Relaxed point defects in HfGe (Pnma)

Each is one defect in a periodic cell, named by the atoms that it adds and removes. Nearby atoms may have rearranged, and its site needn't be the most stable one. Unless it was free, the lattice is the bulk crystal's, which may come from another functional.

One Hf vacancy (Ge24Hf23), relaxed in r2SCAN:
47
Lattice="6.9618 -3.9141 -5.3295 6.9618 -3.9141 5.3295 6.9618 -15.6564 0" pbc="T T T"
Hf 8.21 -6.845 -4.602
Ge 10.126 -12.728 -4.504
Ge 13.686 -16.731 -3.553
Ge 6.699 -4.813 -3.541
Hf 11.714 -14.682 -3.378
Hf 11.692 -10.756 -3.359
Hf 4.695 -2.928 -3.366
Hf 16.169 -20.568 -1.957
Hf 9.213 -12.722 -1.976
Ge 14.276 -18.593 -1.863
Ge 14.261 -14.695 -1.855
Hf 9.198 -8.81 -1.945
Ge 7.273 -6.836 -1.851
Ge 7.305 -10.779 -1.829
Ge 17.745 -18.594 -0.854
Ge 10.785 -14.682 -0.846
Ge 10.779 -10.791 -0.799
Ge 10.774 -6.853 -0.831
Ge 3.824 -2.913 -0.802
Hf 12.702 -16.639 -0.729
Hf 12.703 -12.724 -0.722
Hf 5.726 -8.818 -0.722
Hf 12.664 -8.806 -0.721
Hf 5.724 -4.883 -0.722
Hf 15.149 -18.587 0.702
Hf 15.158 -14.688 0.708
Hf 8.214 -10.772 0.719
Hf 8.196 -6.83 0.711
Ge 17.078 -20.527 0.823
Ge 9.996 -16.54 0.789
Ge 10.004 -12.822 0.785
Ge 10.108 -8.804 0.837
Ge 3.151 -4.898 0.837
Ge 13.592 -16.676 1.837
Ge 13.585 -12.725 1.827
Ge 6.641 -8.797 1.829
Ge 6.629 -4.842 1.847
Hf 11.7 -14.693 1.945
Hf 11.688 -10.77 1.947
Hf 4.714 -2.926 1.943
Hf 16.174 -20.554 3.357
Hf 9.22 -12.711 3.371
Hf 9.208 -8.802 3.387
Ge 7.304 -6.842 3.512
Ge 14.343 -18.596 3.735
Ge 10.785 -10.764 4.498
Hf 12.667 -16.637 4.602
